Relaxed structures: Fdd2 Sr3P4(110) on Pa-3 PtP2(100)

1 cell of Sr3P4(110) on 2 of PtP2(100), with [001] along [010]; the film is strained by +1.7% and −2.1% in the plane and +0.4% along its normal. The learned potential PET-MAD placed the film on the substrate, for up to three pairs of terminations. DFT then relaxed up to 6 Å on each side of the interface, with the rest of the substrate held and the rest of the film rigid, and the same atoms of each slab alone.

The interface (96 P, 32 Pt and 24 Sr atoms), relaxed in r2SCAN+rVV10:
152
Lattice="5.7128 0 0 0 11.4257 0 0 0 57.6" pbc="T T F"
P 5.02 0.727 6.785
P 3.548 3.588 6.79
P 5.02 6.44 6.785
P 3.548 9.301 6.79
Pt 2.9 0.003 7.468
Pt 5.668 2.86 7.466
Pt 2.9 5.716 7.468
Pt 5.668 8.573 7.466
P 2.221 2.241 7.888
P 0.633 5.098 7.89
P 2.221 7.954 7.888
P 0.633 10.811 7.89
P 5.078 2.217 9.611
P 3.492 5.073 9.614
P 5.078 7.93 9.611
P 3.492 10.786 9.614
Pt 2.852 2.851 10.223
Pt 0.004 5.709 10.225
Pt 2.852 8.563 10.223
Pt 0.004 11.422 10.225
P 2.219 0.636 10.832
P 0.638 3.492 10.83
P 2.219 6.349 10.832
P 0.638 9.205 10.83
P 5.085 0.628 12.436
P 3.484 3.484 12.436
P 5.085 6.341 12.436
P 3.484 9.197 12.436
Pt 2.856 0 13.064
Pt 0 2.856 13.064
Pt 2.856 5.713 13.064
Pt 0 8.569 13.064
P 2.228 2.228 13.692
P 0.628 5.085 13.692
P 2.228 7.941 13.692
P 0.628 10.798 13.692
P 5.085 2.228 15.292
P 3.484 5.085 15.292
P 5.085 7.941 15.292
P 3.484 10.798 15.292
Pt 0 0 15.92
Pt 2.856 2.856 15.92
Pt 0 5.713 15.92
Pt 2.856 8.569 15.92
P 2.228 0.628 16.548
P 0.628 3.484 16.548
P 2.228 6.341 16.548
P 0.628 9.197 16.548
P 5.085 0.628 18.149
P 3.484 3.484 18.149
P 5.085 6.341 18.149
P 3.484 9.197 18.149
Pt 2.856 0 18.777
Pt 0 2.856 18.777
Pt 2.856 5.713 18.777
Pt 0 8.569 18.777
P 2.228 2.228 19.405
P 0.628 5.085 19.405
P 2.228 7.941 19.405
P 0.628 10.798 19.405
P 5.085 2.228 21.005
P 3.484 5.085 21.005
P 5.085 7.941 21.005
P 3.484 10.798 21.005
Pt 0 0 21.633
Pt 2.856 2.856 21.633
Pt 0 5.713 21.633
Pt 2.856 8.569 21.633
P 2.228 0.628 22.261
P 0.628 3.484 22.261
P 2.228 6.341 22.261
P 0.628 9.197 22.261
P 3.489 9.212 23.849
P 5.078 0.63 23.885
P 3.49 3.482 23.87
P 5.099 6.339 23.858
Pt 0.001 2.852 24.503
Pt 2.867 5.711 24.476
Pt 5.705 8.571 24.477
Pt 2.852 11.417 24.494
P 2.218 2.207 25.096
P 0.65 5.07 25.101
P 2.215 7.952 25.063
P 0.613 10.795 25.154
P 5.082 7.943 26.712
P 5.095 2.25 26.842
P 3.525 5.085 26.754
P 3.453 10.82 26.782
Pt 2.825 2.869 27.278
Pt 0.01 5.727 27.302
Pt 2.815 8.563 27.253
Pt 5.704 11.408 27.352
P 2.17 0.733 27.923
P 2.162 6.396 27.859
P 0.594 9.191 27.976
P 0.662 3.559 28.091
P 3.525 7.45 29.295
Sr 3.984 4.502 29.839
Sr 2.272 10.257 30.112
P 5.107 11.347 30.192
P 3.762 1.556 30.788
P 2.223 7.144 31.057
Sr 0.978 2.305 31.308
Sr 5.212 7.882 31.664
P 3.922 2.965 32.623
P 5.344 4.695 32.559
P 2.418 8.66 32.697
Sr 3.93 11.402 33.539
Sr 2.514 5.576 33.59
P 3.897 8.362 34.335
P 1.036 0.661 34.603
Sr 5.361 3.377 35.388
Sr 1.075 9.057 35.353
P 5.347 0.35 36.317
P 2.456 4.293 36.321
P 1.058 6.034 36.346
Sr 2.489 1.072 37.225
Sr 3.911 6.781 37.226
P 5.347 1.789 38.13
P 1.061 7.536 38.111
P 2.458 9.275 38.121
Sr 1.076 4.506 39.098
Sr 5.36 10.191 39.061
P 1.036 1.466 39.824
P 3.893 5.282 40.158
Sr 3.931 2.24 40.884
Sr 2.505 7.986 40.919
P 2.49 4.959 41.848
P 5.313 8.902 41.852
P 3.915 10.643 41.877
Sr 5.346 5.681 42.756
Sr 1.054 11.389 42.757
P 3.917 0.719 43.642
P 5.314 2.458 43.652
P 2.49 6.398 43.661
Sr 2.503 3.375 44.592
Sr 3.933 9.115 44.629
P 3.893 6.075 45.355
P 1.056 9.824 45.637
Sr 5.372 1.09 46.42
Sr 1.086 6.836 46.428
P 5.326 9.531 47.316
P 2.521 2.071 47.442
P 1.054 3.773 47.434
Sr 3.921 4.667 48.078
Sr 2.44 10.184 48.317
P 5.209 10.959 49.148
P 2.419 6.955 49.24
P 1.103 5.138 49.31
Sr 1.038 2.034 50.003
Sr 5.397 7.99 50.062
P 0.863 10.627 50.829

The strained slab of Fdd2 Sr3P4(110) alone (32 P and 24 Sr atoms), relaxed in r2SCAN+rVV10:
56
Lattice="5.7128 0 0 0 11.4257 0 0 0 35.84" pbc="T T F"
P 3.715 7.435 7.085
Sr 2.512 10.079 7.821
Sr 3.858 4.632 7.892
P 3.919 1.5 8.606
P 5.238 11.112 8.646
P 2.318 7.138 8.736
Sr 5.255 7.897 9.603
Sr 1.028 1.967 9.826
P 5.353 4.561 10.433
P 3.873 2.87 10.468
P 2.434 8.53 10.577
Sr 2.493 5.574 11.481
Sr 3.92 11.221 11.475
P 3.885 8.265 12.289
P 1.019 0.585 12.567
Sr 5.331 3.295 13.317
Sr 1.045 8.974 13.283
P 5.317 0.268 14.246
P 2.426 4.211 14.25
P 1.028 5.952 14.275
Sr 2.459 0.99 15.154
Sr 3.881 6.698 15.155
P 1.031 7.453 16.04
P 5.317 1.707 16.059
P 2.428 9.193 16.051
Sr 1.046 4.423 17.027
Sr 5.33 10.109 16.99
P 1.006 1.384 17.753
P 3.863 5.2 18.087
Sr 3.901 2.158 18.814
Sr 2.475 7.904 18.848
P 2.46 4.877 19.777
P 5.283 8.82 19.781
P 3.885 10.56 19.806
Sr 5.316 5.599 20.685
Sr 1.025 11.307 20.686
P 3.887 0.637 21.571
P 5.284 2.376 21.582
P 2.461 6.316 21.59
Sr 2.473 3.292 22.521
Sr 3.903 9.033 22.558
P 3.863 5.993 23.284
P 1.026 9.742 23.566
Sr 5.343 1.008 24.349
Sr 1.056 6.753 24.357
P 5.296 9.449 25.246
P 2.491 1.989 25.372
P 1.024 3.691 25.363
Sr 3.892 4.585 26.007
Sr 2.41 10.101 26.246
P 5.179 10.877 27.077
P 1.073 5.056 27.239
P 2.389 6.872 27.17
Sr 1.009 1.952 27.933
Sr 5.367 7.908 27.991
P 0.833 10.545 28.759
